Relaxed crystal structures

RbVMo2O8 (P-3m1), relaxed in r2SCAN:
{"group": "P-3m1", "cell": {"a": 5.689, "c": 7.416}, "sites": [["Rb", "1a", 0, 0, 0], ["V", "1b", 0, 0, 0.5], ["Mo", "2d", "1/3", "2/3", 0.2693], ["O", "2d", "1/3", "2/3", 0.0367], ["O", "6i", 0.1618, 0.8382, 0.3457]]}

RbTiMo2O8 (P-3m1), relaxed in r2SCAN:
{"group": "P-3m1", "cell": {"a": 5.703, "c": 7.485}, "sites": [["Rb", "1a", 0, 0, 0], ["Ti", "1b", 0, 0, 0.5], ["Mo", "2d", "1/3", "2/3", 0.2661], ["O", "2d", "1/3", "2/3", 0.0357], ["O", "6i", 0.162, 0.838, 0.3449]]}

CsMo3O8 (P-3m1), relaxed in HSE06:
{"group": "P-3m1", "cell": {"a": 5.801, "c": 8.298}, "sites": [["Cs", "1a", 0, 0, 0], ["Mo", "1b", 0, 0, 0.5], ["Mo", "2d", "1/3", "2/3", 0.2882], ["O", "2d", "1/3", "2/3", 0.0819], ["O", "6i", 0.1661, 0.8339, 0.3557]]}

CsCuMo2O8 (P-3m1), relaxed in r2SCAN:
{"group": "P-3m1", "cell": {"a": 5.657, "c": 8.01}, "sites": [["Cs", "1a", 0, 0, 0], ["Cu", "1b", 0, 0, 0.5], ["Mo", "2d", "1/3", "2/3", 0.2922], ["O", "2d", "1/3", "2/3", 0.0771], ["O", "6i", 0.1601, 0.8399, 0.3571]]}
